Relaxed surfaces of TeN10P2Mg19 (P63/mmc)

Miller indices refer to the conventional cell with roughly a = 6.5 Å, c = 24.9 Å. A slab's termination, or an adsorbate's site, needn't be the most stable one. Unless it was free, the lattice is the bulk crystal's, which may come from another functional.

A (10-10) slab (76 Mg, 40 N, 8 P and 4 Te atoms), relaxed in r2SCAN with the first 52 atoms held:
128
Lattice="6.5731 0 0 0 24.3809 0 0 0 27.6024" pbc="T T F"
Mg 1.983 13.608 11.707
Mg 4.59 13.608 11.707
Mg 1.983 22.963 11.707
Mg 4.59 22.963 11.707
N 1.667 2.719 11.89
N 4.906 2.719 11.89
N 1.667 9.472 11.89
N 4.906 9.472 11.89
Mg 1.442 18.286 12.02
Mg 5.131 18.286 12.02
Mg 3.287 1.418 12.46
Mg 3.287 10.773 12.46
N 3.287 14.909 12.825
N 3.287 21.662 12.825
Mg 0 1.612 12.852
Te 0 6.095 12.852
Mg 0 10.579 12.852
P 0 13.084 12.852
N 0 16.821 12.852
N 0 19.75 12.852
P 0 23.487 12.852
Mg 3.287 6.095 13.084
Mg 1.686 3.506 13.826
Mg 4.887 3.506 13.826
Mg 1.686 8.684 13.826
Mg 4.887 8.684 13.826
Mg 1.6 15.697 13.776
Mg 4.973 15.697 13.776
Mg 1.6 20.874 13.776
Mg 4.973 20.874 13.776
Mg 0 18.286 14.518
P 3.287 0.894 14.75
N 3.287 4.631 14.75
N 3.287 7.56 14.75
P 3.287 11.297 14.75
Mg 3.287 13.802 14.75
Te 3.287 18.286 14.75
Mg 3.287 22.769 14.75
N 0 2.719 14.777
N 0 9.472 14.777
Mg 0 13.608 15.143
Mg 0 22.963 15.143
Mg 1.844 6.095 15.583
Mg 4.729 6.095 15.583
N 1.619 14.909 15.712
N 4.954 14.909 15.712
N 1.619 21.662 15.712
N 4.954 21.662 15.712
Mg 1.303 1.418 15.895
Mg 5.27 1.418 15.895
Mg 1.303 10.773 15.895
Mg 5.27 10.773 15.895
Te 3.287 6.095 7.173
Mg 0 6.095 7.7
Mg 1.572 3.311 8.311
Mg 5.001 3.311 8.311
Mg 1.572 8.88 8.311
Mg 5.001 8.88 8.311
P 0 1.092 8.535
P 0 11.099 8.535
N 0 4.606 9.096
N 0 7.585 9.096
N 3.287 2.78 9.199
N 3.287 9.411 9.199
Mg 0 13.776 9.193
Mg 0 22.796 9.193
Mg 3.287 13.786 9.392
Mg 3.287 22.785 9.392
Mg 1.526 6.095 9.945
Mg 5.047 6.095 9.945
N 1.625 14.806 10.035
N 4.948 14.806 10.035
N 1.625 21.765 10.035
N 4.948 21.765 10.035
Mg 1.931 1.37 10.15
Mg 4.642 1.37 10.15
Mg 1.931 10.821 10.15
Mg 4.642 10.821 10.15
Mg 3.287 16.123 10.781
Mg 3.287 20.449 10.781
N 3.287 12.203 10.86
N 3.287 24.369 10.86
Mg 0 3.6 11.021
Mg 3.287 3.803 10.996
N 3.287 6.095 11.034
Mg 3.287 8.388 10.996
Mg 0 8.591 11.021
Mg 0 15.607 11.033
Mg 0 20.965 11.033
N 3.287 18.286 11.184
N 0 6.095 16.418
Mg 3.287 3.416 16.569
Mg 3.287 8.774 16.569
Mg 3.287 15.79 16.581
Mg 0 15.993 16.607
N 0 18.286 16.568
Mg 0 20.578 16.607
Mg 3.287 20.781 16.581
N 0 0.012 16.742
N 0 12.178 16.742
Mg 0 3.932 16.821
Mg 0 8.258 16.821
Mg 1.355 13.56 17.453
Mg 5.218 13.56 17.453
Mg 1.355 23.011 17.453
Mg 5.218 23.011 17.453
N 1.661 2.616 17.567
N 4.912 2.616 17.567
N 1.661 9.575 17.567
N 4.912 9.575 17.567
Mg 1.76 18.286 17.658
Mg 4.813 18.286 17.658
Mg 0 1.596 18.21
Mg 0 10.595 18.21
Mg 3.287 1.585 18.41
Mg 3.287 10.605 18.41
N 0 14.97 18.404
N 0 21.601 18.404
N 3.287 16.796 18.506
N 3.287 19.775 18.506
P 3.287 13.282 19.068
P 3.287 23.289 19.068
Mg 1.714 15.501 19.292
Mg 4.859 15.501 19.292
Mg 1.714 21.07 19.292
Mg 4.859 21.07 19.292
Mg 3.287 18.286 19.903
Te 0 18.286 20.43

A (0001) slab (38 Mg, 20 N, 4 P and 2 Te atoms), relaxed in r2SCAN with the first 38 atoms held:
64
Lattice="6.5731 0 0 -3.2865 5.6925 0 0 0 37.2365" pbc="T T F"
Mg 0 3.795 11.644
Mg 1.303 0.752 11.837
Mg 5.27 0.752 11.837
Mg 3.287 4.188 11.837
P 3.287 1.897 12.361
N 0 0 13.255
P 0 3.795 14.149
Mg 0 1.505 14.673
Mg -1.983 4.94 14.673
Mg 1.983 4.94 14.673
Mg 3.287 1.897 14.867
N 1.619 0.935 15.974
N 4.954 0.935 15.974
N 3.287 3.823 15.974
Mg -1.6 2.871 16.762
Mg 1.6 2.871 16.762
Mg 0 5.643 16.762
Mg 0 0 17.075
N 0 3.795 17.886
N 0 0 19.35
Te 3.287 1.897 19.35
Mg 0 2.129 19.35
Mg -1.442 4.628 19.35
Mg 1.442 4.628 19.35
N 0 3.795 20.815
Mg 0 0 21.626
Mg -1.6 2.871 21.939
Mg 1.6 2.871 21.939
Mg 0 5.643 21.939
N 1.619 0.935 22.727
N 4.954 0.935 22.727
N 3.287 3.823 22.727
Mg 3.287 1.897 23.834
Mg 0 1.505 24.028
Mg -1.983 4.94 24.028
Mg 1.983 4.94 24.028
P 0 3.795 24.552
N 0 0 25.446
Te 0 3.795 6.885
Mg 1.69 0.976 7.184
Mg 4.883 0.976 7.184
Mg 3.287 3.741 7.184
N 0 0 7.493
N 3.287 1.897 8.347
Mg 0 0 9.519
Mg 3.287 0.001 9.682
Mg 1.645 2.846 9.682
Mg 4.929 2.846 9.682
N 0 1.886 10.537
N -1.653 4.749 10.537
N 1.653 4.749 10.537
P 3.287 1.897 26.246
Mg 1.328 0.767 26.861
Mg 5.245 0.767 26.861
Mg 3.287 4.159 26.861
Mg 0 3.795 27.106
N 0 1.884 28.193
N -1.655 4.75 28.193
N 1.655 4.75 28.193
Mg 3.287 0.08 29.019
Mg 1.712 2.806 29.019
Mg 4.861 2.806 29.019
Mg 0 0 29.114
N 3.287 1.897 29.767

A (10-11) slab (76 Mg, 40 N, 8 P and 4 Te atoms), relaxed in r2SCAN with the first 56 atoms held:
128
Lattice="6.5731 0 0 3.2865 25.0366 0 0 0 26.9958" pbc="T T F"
Mg 1.983 9.367 11.186
Mg 4.59 9.367 11.186
Mg 6.573 24.781 11.258
Mg 3.287 6.857 11.373
Mg 6.573 7.174 11.396
Mg 4.887 19.686 11.42
Mg 8.26 19.686 11.42
Mg 3.287 16.997 11.554
Mg 3.287 24.88 11.684
Te 6.573 16.944 11.779
N 4.906 13.437 11.949
N 8.24 13.437 11.949
N 3.287 10.577 12.241
N 1.667 7.717 12.534
N 4.906 7.717 12.534
Te 6.573 4.21 12.703
Mg 6.573 21.31 12.799
Mg 3.287 4.157 12.929
Mg 1.686 1.468 13.063
Mg 4.887 1.468 13.063
Mg 6.573 13.98 13.087
Mg 3.287 14.297 13.11
Mg 3.287 21.41 13.225
Mg 1.983 11.786 13.297
Mg 4.59 11.786 13.297
Mg 3.287 8.854 13.385
P 6.573 23.75 13.369
N 4.906 20.013 13.485
N 8.24 20.013 13.485
N 3.287 16.512 13.627
Mg 6.573 8.576 13.723
N 6.573 0.484 13.81
Mg 3.287 18.728 14.145
N 3.287 2.352 14.218
Mg 1.686 6.509 14.24
Mg 4.887 6.509 14.24
P 6.573 11.016 14.292
Mg 6.573 19.022 14.264
Mg 4.59 24 14.603
Mg 8.556 24 14.603
N 3.287 12.799 14.68
Mg 5.131 16.27 14.664
Mg 8.015 16.27 14.664
N 3.287 5.205 14.884
N 3.287 22.448 15.013
N 6.573 14.655 15.142
N 6.573 7.06 15.346
Mg 1.844 3.589 15.362
Mg 4.729 3.589 15.362
Mg 4.59 20.896 15.423
Mg 8.556 20.896 15.423
P 3.287 8.844 15.734
Mg 3.287 0.837 15.762
Mg 4.973 13.35 15.786
Mg 8.173 13.35 15.786
N 6.573 17.507 15.808
Te 3.287 5.61 7.196
P 6.573 0.358 7.362
Mg 3.287 22.638 7.459
Mg 1.559 2.525 7.649
Mg 5.014 2.525 7.649
Mg 6.573 22.588 7.588
Mg 6.573 5.384 7.677
N 4.91 21.466 8.019
N 8.236 21.466 8.019
N 3.287 1.845 8.394
Mg 6.573 20.094 8.551
N 6.573 3.621 8.707
N 6.573 18.088 8.733
Mg 3.287 20.387 8.768
Mg 1.588 7.937 8.891
Mg 4.985 7.937 8.891
Mg 1.926 0.235 9.005
Mg 4.647 0.235 9.005
Mg 4.752 17.456 9.237
Mg 8.394 17.456 9.237
N 6.573 6.507 9.369
N 6.573 14.05 9.426
N 6.573 23.792 9.378
P 6.573 9.937 9.756
N 3.287 15.93 9.818
Mg 1.513 4.861 9.877
Mg 5.06 4.861 9.877
N 3.287 8.289 9.906
Mg 5.291 22.234 9.91
Mg 7.855 22.234 9.91
Mg 4.923 14.742 10.24
Mg 8.223 14.742 10.24
Mg 6.573 2.186 10.348
N 3.287 18.816 10.271
Mg 3.287 2.395 10.38
Mg 6.573 12.472 10.637
N 6.573 20.768 10.75
N 3.287 4.639 10.933
N 1.654 1.126 11.002
N 4.919 1.126 11.002
Mg 3.287 12.369 11.103
P 3.287 22.498 11.13
Mg 6.573 1.186 16.049
N 3.287 19.31 16.125
N 6.573 3.355 16.181
Mg 3.287 11.231 16.195
N 4.946 24.791 16.5
N 8.2 24.791 16.5
Mg 1.286 7.914 16.744
Mg 5.287 7.914 16.744
Mg 6.573 10.814 16.696
Mg 3.287 5.835 16.944
Mg 5.031 18.647 16.864
Mg 8.115 18.647 16.864
Mg 3.287 23.646 16.886
Mg 6.573 15.761 16.979
P 6.573 20.824 17.032
Mg 6.573 23.591 17.029
Mg 6.573 5.244 17.165
N 1.635 11.996 17.529
N 4.938 11.996 17.529
Te 3.287 15.613 17.498
N 6.573 9.161 17.944
N 1.645 6.37 18.077
N 4.928 6.37 18.077
Mg 6.573 13.012 18.327
Mg 3.287 12.885 18.372
Mg 1.663 10.131 18.728
Mg 4.91 10.131 18.728
Mg 6.573 7.256 19.001
Mg 3.287 7.135 19.168
P 3.287 9.377 20.352

A (10-14) slab (114 Mg, 60 N, 12 P and 6 Te atoms), relaxed in r2SCAN with the first 80 atoms held:
192
Lattice="6.5731 0 0 0 33.36 0 0 0 27.8551" pbc="T T F"
N 1.667 20.355 11.389
N 4.906 20.355 11.389
Mg 0 21.821 11.441
Mg 0 2.495 11.498
N 3.287 30.269 11.541
Mg 0 19.107 11.571
P 3.287 8.267 11.764
Mg 0 25.598 11.835
P 0 5.666 11.931
Mg 3.287 21.695 11.86
Mg 3.287 28.186 12.124
Mg 3.287 11.438 12.197
N 0 17.024 12.154
Mg 3.287 25.472 12.254
N 1.619 26.938 12.306
N 4.954 26.938 12.306
Mg 1.983 4.501 12.41
Mg 4.59 4.501 12.41
Mg 0 11.701 12.375
Mg 0 14.817 12.371
Mg 0 28.381 12.375
Te 3.287 14.659 12.541
N 1.667 2.399 12.755
N 4.906 2.399 12.755
N 0 9.62 12.989
Mg 1.844 30.771 13.149
Mg 4.729 30.771 13.149
P 0 23.652 13.151
N 3.287 18.441 13.439
Mg 1.983 20.154 13.51
Mg 4.59 20.154 13.51
N 3.287 32.409 13.54
Mg 1.686 0.502 13.633
Mg 4.887 0.502 13.633
Mg 0 7.497 13.641
Mg 1.6 17.216 13.596
Mg 4.973 17.216 13.596
Mg 3.287 7.087 13.795
N 3.287 5.024 13.928
N 0 13.364 13.928
N 3.287 21.704 13.928
N 0 30.044 13.928
Mg 3.287 2.961 14.06
Mg 0 2.551 14.214
Mg 1.686 9.546 14.223
Mg 4.887 9.546 14.223
N 3.287 10.999 14.315
Mg 1.983 23.254 14.345
Mg 4.59 23.254 14.345
Mg 1.6 26.192 14.259
Mg 4.973 26.192 14.259
N 3.287 24.967 14.416
Mg 1.844 12.637 14.706
Mg 4.729 12.637 14.706
P 0 19.756 14.704
N 0 0.428 14.866
N 1.667 7.649 15.1
N 4.906 7.649 15.1
Te 3.287 28.749 15.314
Mg 1.983 5.547 15.445
Mg 4.59 5.547 15.445
Mg 0 15.027 15.481
N 1.619 16.47 15.549
N 4.954 16.47 15.549
Mg 0 28.59 15.484
Mg 0 31.707 15.481
Mg 3.287 17.936 15.601
Mg 3.287 15.222 15.731
N 0 26.383 15.702
Mg 3.287 31.97 15.658
P 0 4.382 15.924
Mg 0 17.81 16.02
Mg 3.287 21.713 15.995
P 3.287 1.78 16.091
N 3.287 13.139 16.314
Mg 0 24.301 16.284
Mg 0 7.553 16.357
Mg 0 21.587 16.414
N 1.667 23.053 16.466
N 4.906 23.053 16.466
P 3.287 9.433 7.173
Mg 0 5.893 7.306
Mg 3.287 6.62 7.325
Mg 0 22.817 7.296
N 1.646 24.109 7.352
N 4.927 24.109 7.352
Mg 3.287 22.659 7.488
Mg 3.287 25.342 7.5
Mg 0 25.392 7.553
N 3.287 20.728 8.26
Te 0 18.367 8.41
Mg 3.287 18.644 8.423
Mg 1.577 8.482 8.497
Mg 4.996 8.482 8.497
N 1.616 6.277 8.6
N 4.957 6.277 8.6
P 3.287 27.995 8.75
N 3.287 13.263 9.035
Mg 3.287 11.315 9.327
N 0 22.251 9.315
Mg 1.472 1.13 9.37
Mg 5.102 1.13 9.37
N 0 2.69 9.441
Mg 1.547 4.281 9.448
Mg 5.026 4.281 9.448
Mg 1.57 20.826 9.371
Mg 5.003 20.826 9.371
Mg 1.294 23.932 9.413
Mg 5.279 23.932 9.413
Mg 0 11.104 9.631
N 0 8.957 9.688
N 0 25.589 9.673
Mg 0 6.87 9.888
N 3.287 0.74 10.028
N 3.287 17.371 10.023
Mg 1.748 29.735 10.041
Mg 4.825 29.735 10.041
Mg 3.287 6.338 10.094
Mg 1.658 13.548 10.113
Mg 4.915 13.548 10.113
Mg 1.36 27.07 10.114
Mg 5.213 27.07 10.114
N 0 14.715 10.329
Mg 1.419 16.543 10.343
Mg 5.154 16.543 10.343
N 0 28.81 10.345
P 3.287 23.762 10.619
N 3.287 4.29 10.657
Te 0 32.491 10.834
N 1.608 11.46 10.883
N 4.965 11.46 10.883
Mg 3.287 32.399 11.248
Mg 1.297 9.475 11.299
Mg 5.276 9.475 11.299
Mg 3.287 2.244 11.395
Mg 3.287 18.906 11.365
Mg 3.287 7.804 16.46
Mg 3.287 24.502 16.49
Mg 1.297 0.573 16.556
Mg 5.276 0.573 16.556
Mg 3.287 11.009 16.607
Te 0 10.917 17.021
N 1.608 31.947 16.972
N 4.965 31.947 16.972
N 3.287 5.757 17.198
P 3.287 19.646 17.236
N 0 14.598 17.51
Mg 1.419 26.865 17.512
Mg 5.154 26.865 17.512
N 0 28.693 17.526
Mg 1.36 16.337 17.741
Mg 5.213 16.337 17.741
Mg 1.658 29.86 17.742
Mg 4.915 29.86 17.742
Mg 3.287 3.71 17.761
N 3.287 9.308 17.827
Mg 1.748 13.673 17.814
Mg 4.825 13.673 17.814
N 3.287 26.037 17.832
Mg 0 3.178 17.967
N 0 1.091 18.167
N 0 17.819 18.182
Mg 0 32.304 18.224
Mg 1.547 5.766 18.407
Mg 5.026 5.766 18.407
N 0 7.358 18.414
Mg 1.294 19.476 18.442
Mg 5.279 19.476 18.442
Mg 1.472 8.918 18.485
Mg 5.102 8.918 18.485
N 0 21.157 18.54
Mg 1.57 22.582 18.484
Mg 5.003 22.582 18.484
Mg 3.287 32.093 18.529
N 3.287 30.145 18.82
P 3.287 15.412 19.105
N 1.616 3.771 19.255
N 4.957 3.771 19.255
Mg 1.577 1.566 19.358
Mg 4.996 1.566 19.358
Mg 3.287 24.764 19.432
Te 0 25.041 19.445
N 3.287 22.68 19.595
Mg 0 18.016 20.302
Mg 3.287 18.066 20.355
Mg 3.287 20.749 20.367
Mg 3.287 3.428 20.53
Mg 0 4.155 20.549
N 1.646 19.299 20.503
N 4.927 19.299 20.503
Mg 0 20.591 20.559
P 3.287 0.614 20.682
